Relaxed crystal structures

Tb3Ni4Si4 (Immm), relaxed in r2SCAN:
{"group": "Immm", "cell": {"a": 3.975, "b": 3.998, "c": 22.93}, "sites": [["Tb", "2a", 0, 0, 0], ["Tb", "4j", 0.5, 0, 0.351], ["Ni", "4i", 0, 0, 0.2489], ["Ni", "4j", 0.5, 0, 0.0987], ["Si", "4i", 0, 0, 0.4478], ["Si", "4j", 0.5, 0, 0.1984]]}

CaRh2 (Fd-3m), relaxed in PBEsol:
{"group": "Fd-3m", "origin": 2, "cell": {"a": 7.451}, "sites": [["Ca", "8a", 0.125, 0.125, 0.125], ["Rh", "16d", 0.5, 0.5, 0.5]]}
